Relaxed structures from a DFT study of the Σ3 (552)/(112)[1-10] asymmetric tilt grain boundary in bcc W

They can include metastable forms and reference structures, such as a clean host or a free molecule. Learned potentials proposed many of the starting structures, and made any amorphous part.

One form of the boundary (W63), relaxed in r2SCAN:
63
Lattice="4.4816 0 0 0 8.2333 -0.0019 2.2408 -0.433 27.7779" pbc="T T T"
W 1.12 3.356 0.212
W 3.361 1.829 0.646
W 1.12 0.301 1.071
W 3.361 7.016 1.507
W 1.12 5.486 1.95
W 3.361 3.96 2.377
W 1.12 2.442 2.78
W 3.361 0.909 3.244
W 1.12 7.61 3.674
W 3.361 6.098 4.073
W 1.12 4.56 4.542
W 3.361 3.041 4.952
W 1.12 1.559 5.293
W 3.361 -0.011 5.913
W 1.12 6.682 6.252
W 3.361 5.197 6.531
W 1.12 3.578 7.269
W 1.12 0.726 7.652
W 3.361 7.139 8.604
W 3.361 1.644 8.728
W 3.361 4.323 8.865
W 1.12 2.548 10.003
W 1.12 5.289 10.02
W 1.12 7.986 10.023
W 3.361 0.702 11.298
W 3.361 3.438 11.333
W 3.361 6.194 11.286
W 1.12 1.612 12.587
W 1.12 4.366 12.592
W 1.12 7.106 12.599
W 3.361 2.518 13.9
W 3.361 5.276 13.878
W 3.361 8.014 13.887
W 5.602 0.688 15.179
W 5.602 3.428 15.185
W 5.602 6.182 15.191
W 3.361 4.356 16.444
W 3.361 1.6 16.492
W 3.361 7.092 16.479
W 5.602 -0.192 17.755
W 5.602 2.505 17.758
W 5.602 5.246 17.775
W 3.361 3.471 18.912
W 3.361 6.15 19.05
W 3.361 0.655 19.173
W 5.602 7.068 20.126
W 5.602 4.216 20.509
W 3.361 2.597 21.247
W 5.602 1.112 21.526
W 3.361 7.805 21.865
W 5.602 6.235 22.485
W 3.361 4.753 22.825
W 5.602 3.234 23.236
W 3.361 1.696 23.705
W 5.602 0.184 24.104
W 3.361 6.885 24.534
W 5.602 5.352 24.998
W 3.361 3.834 25.401
W 5.602 2.308 25.828
W 3.361 0.778 26.271
W 5.602 7.493 26.707
W 3.361 5.965 27.131
W 5.602 4.438 27.565

One form of the boundary (W126), relaxed in r2SCAN:
126
Lattice="8.9633 0 0.0009 4.4816 8.2333 -0.0014 -2.2518 -3.0357 27.7764" pbc="T T T"
W 5.599 3.356 0.211
W 10.085 3.358 0.224
W 3.362 1.829 0.65
W 7.843 1.828 0.651
W 1.123 0.304 1.074
W 5.599 0.298 1.087
W 7.837 7.017 1.511
W 12.328 7.013 1.497
W 5.603 5.489 1.946
W 10.085 5.485 1.949
W 3.359 3.953 2.374
W 7.845 3.961 2.361
W 5.607 2.448 2.782
W 10.079 2.438 2.798
W 3.361 0.906 3.248
W 7.841 0.907 3.244
W 5.597 7.619 3.672
W 10.084 7.614 3.664
W 3.341 6.119 4.058
W 7.869 6.107 4.069
W 5.596 4.564 4.527
W 10.089 4.576 4.571
W 3.35 3.032 4.949
W 7.85 3.026 4.956
W 1.139 1.529 5.338
W 5.582 1.554 5.276
W 3.37 -0.033 5.912
W 7.788 -0.046 5.893
W 5.604 6.689 6.241
W 3.399 5.221 6.467
W 7.792 5.199 6.497
W 5.586 3.595 7.262
W 10.107 3.598 7.254
W 10.07 6.285 7.419
W 7.819 2.11 7.543
W 5.551 0.689 7.636
W 1.078 0.667 7.73
W 7.784 7.199 8.634
W 12.33 7.214 8.609
W 3.348 1.706 8.726
W 3.365 4.406 8.835
W 7.832 4.447 8.887
W 5.62 2.604 9.954
W 10.057 2.594 9.951
W 5.592 5.344 10.023
W 10.083 5.358 10.01
W 1.103 -0.183 10.103
W 5.616 -0.145 10.058
W 3.363 0.776 11.295
W 7.828 0.773 11.3
W 3.351 3.515 11.322
W 7.844 3.487 11.313
W 3.358 6.268 11.293
W 7.836 6.274 11.304
W 1.118 -1.064 12.618
W 5.596 -1.064 12.595
W 1.115 1.685 12.587
W 5.601 1.689 12.58
W 5.595 4.429 12.591
W 10.082 4.424 12.601
W 3.358 -0.145 13.899
W 7.838 -0.145 13.883
W 3.362 2.589 13.88
W 7.834 2.602 13.896
W 3.358 5.336 13.893
W 7.838 5.336 13.877
W 1.114 0.767 15.175
W 5.601 0.763 15.185
W 5.595 3.503 15.196
W 10.081 3.506 15.189
W 5.6 6.256 15.181
W 10.078 6.256 15.158
W 3.36 -1.082 16.472
W 7.838 -1.077 16.483
W 3.352 1.704 16.463
W 7.845 1.676 16.454
W 3.368 4.419 16.476
W 7.833 4.415 16.481
W 5.58 5.336 17.718
W 10.093 5.374 17.673
W 1.113 -0.166 17.766
W 5.604 -0.152 17.753
W 1.139 2.597 17.825
W 5.576 2.588 17.822
W 3.364 0.745 18.889
W 7.831 0.785 18.941
W 7.848 3.485 19.05
W 3.412 -2.008 19.142
W -1.134 -2.023 19.166
W 10.118 4.524 20.046
W 5.645 4.502 20.14
W 3.377 3.081 20.233
W 1.125 -1.094 20.357
W 1.089 1.594 20.522
W 5.61 1.596 20.513
W 3.404 -0.007 21.279
W 7.797 -0.029 21.309
W 5.592 -1.498 21.535
W 3.408 5.237 21.882
W 7.826 5.224 21.864
W 10.057 3.662 22.438
W 5.614 3.637 22.5
W 3.346 2.165 22.819
W 7.846 2.159 22.827
W 1.107 0.615 23.205
W 5.6 0.627 23.249
W 3.327 -0.916 23.707
W 7.855 -0.928 23.718
W 1.112 -2.423 24.112
W 5.599 -2.428 24.104
W 3.355 4.284 24.532
W 7.835 4.285 24.528
W 5.589 2.743 24.994
W 1.117 2.753 24.978
W 3.351 1.23 25.415
W 7.837 1.239 25.402
W 1.111 -0.294 25.827
W 5.593 -0.298 25.83
W -1.132 -1.822 26.279
W 3.359 -1.826 26.265
W 5.597 4.893 26.689
W 10.073 4.887 26.701
W 3.353 3.364 27.125
W 7.834 3.362 27.125
W 1.111 1.833 27.552
W 5.597 1.836 27.565

One form of the boundary (W62), relaxed in r2SCAN:
62
Lattice="4.4816 0 0 0 8.2333 -0.0004 0 1.3345 27.332" pbc="T T T"
W 1.12 7.472 0.219
W 3.361 5.95 0.632
W 1.12 4.424 1.089
W 3.361 2.895 1.498
W 1.12 1.376 1.939
W 3.361 8.075 2.381
W 1.12 6.567 2.801
W 3.361 5.072 3.17
W 1.12 3.52 3.707
W 3.361 1.974 4.091
W 1.12 0.443 4.46
W 3.361 7.127 5.041
W 3.361 4.229 5.578
W 1.12 2.583 6.354
W 1.12 5.299 6.569
W 3.361 1.096 6.671
W 1.12 7.929 6.893
W 3.361 6.258 7.788
W 3.361 3.45 7.977
W 1.12 1.602 9.059
W 1.12 4.34 9.14
W 1.12 7.058 9.255
W 3.361 2.473 10.418
W 3.361 5.258 10.44
W 3.361 7.998 10.448
W 1.12 0.68 11.714
W 1.12 3.414 11.732
W 1.12 6.144 11.753
W 3.361 1.581 13.016
W 3.361 4.317 13.008
W 3.361 7.08 13.016
W 1.12 2.487 14.316
W 1.12 5.249 14.324
W 1.12 7.985 14.316
W 3.361 3.422 15.579
W 3.361 6.152 15.6
W 3.361 8.886 15.618
W 1.12 1.568 16.884
W 1.12 4.308 16.892
W 1.12 7.093 16.914
W 3.361 2.509 18.077
W 3.361 5.227 18.192
W 3.361 7.965 18.273
W 1.12 6.116 19.355
W 1.12 3.309 19.545
W 3.361 1.638 20.439
W 1.12 8.471 20.661
W 3.361 4.268 20.763
W 3.361 6.984 20.978
W 1.12 5.338 21.754
W 1.12 2.44 22.291
W 3.361 9.123 22.872
W 1.12 7.592 23.241
W 3.361 6.047 23.625
W 1.12 4.495 24.162
W 3.361 2.999 24.531
W 1.12 1.492 24.951
W 3.361 8.19 25.393
W 1.12 6.671 25.834
W 3.361 5.142 26.243
W 1.12 3.616 26.7
W 3.361 2.094 27.113

One form of the boundary (W61), relaxed in r2SCAN:
61
Lattice="4.4816 0 0 0 8.2333 -0.0013 2.2408 -3.3266 26.8876" pbc="T T T"
W 3.361 3.355 0.183
W 1.12 1.825 0.638
W 3.361 0.288 1.078
W 1.12 7.008 1.538
W 3.361 5.492 1.96
W 1.12 3.967 2.36
W 3.361 2.46 2.731
W 1.12 0.896 3.212
W 3.361 7.556 3.722
W 1.12 6.038 4.163
W 3.361 4.543 4.507
W 3.361 1.592 5.077
W 1.12 3.118 5.102
W 1.12 -0.097 5.767
W 3.361 6.126 6.764
W 3.361 3.453 7.021
W 3.361 0.538 7.24
W 1.12 4.314 8.195
W 1.12 1.586 8.288
W 1.12 7.002 8.251
W 3.361 5.2 9.546
W 3.361 -0.312 9.62
W 3.361 2.474 9.572
W 1.12 3.381 10.846
W 1.12 6.106 10.834
W 1.12 0.63 10.866
W 3.361 4.288 12.136
W 3.361 -1.211 12.17
W 3.361 1.543 12.152
W 1.12 -0.291 13.447
W 1.12 2.451 13.444
W 1.12 5.194 13.44
W 3.361 3.36 14.735
W 3.361 6.113 14.717
W 3.361 0.615 14.751
W 5.602 1.521 16.041
W 5.602 4.272 16.021
W 5.602 -1.204 16.053
W 3.361 -0.297 17.341
W 3.361 2.428 17.315
W 3.361 5.215 17.267
W 5.602 -2.1 18.636
W 5.602 3.316 18.599
W 5.602 0.588 18.692
W 3.361 4.365 19.647
W 3.361 1.449 19.866
W 3.361 -1.223 20.123
W 5.602 4.999 21.12
W 5.602 1.784 21.785
W 3.361 3.31 21.81
W 3.361 0.359 22.38
W 5.602 -1.135 22.724
W 3.361 -2.654 23.165
W 5.602 4.006 23.675
W 3.361 2.442 24.156
W 5.602 0.935 24.527
W 3.361 -0.59 24.927
W 5.602 -2.105 25.349
W 3.361 4.614 25.809
W 5.602 3.078 26.249
W 3.361 1.548 26.704
